Relaxed surfaces of Ba3Sn2O7 (I4/mmm)

Miller indices refer to the conventional cell with roughly a = 4.1 Å, c = 21.6 Å. A slab's termination, or an adsorbate's site, needn't be the most stable one. Unless it was free, the lattice is the bulk crystal's, which may come from another functional.

A (001) slab (3 Ba, 7 O and 2 Sn atoms), relaxed in r2SCAN:
12
Lattice="4.1481 0 0 0 4.1481 0 0 0 24.066" pbc="T T F"
O 0 0 7.919
Ba 2.074 2.074 8.048
Sn 0 0 9.953
O 2.074 0 9.976
O 0 2.074 9.976
O 0 0 12.033
Ba 2.074 2.074 12.033
Sn 0 0 14.113
O 2.074 0 14.09
O 0 2.074 14.09
Ba 2.074 2.074 16.017
O 0 0 16.147
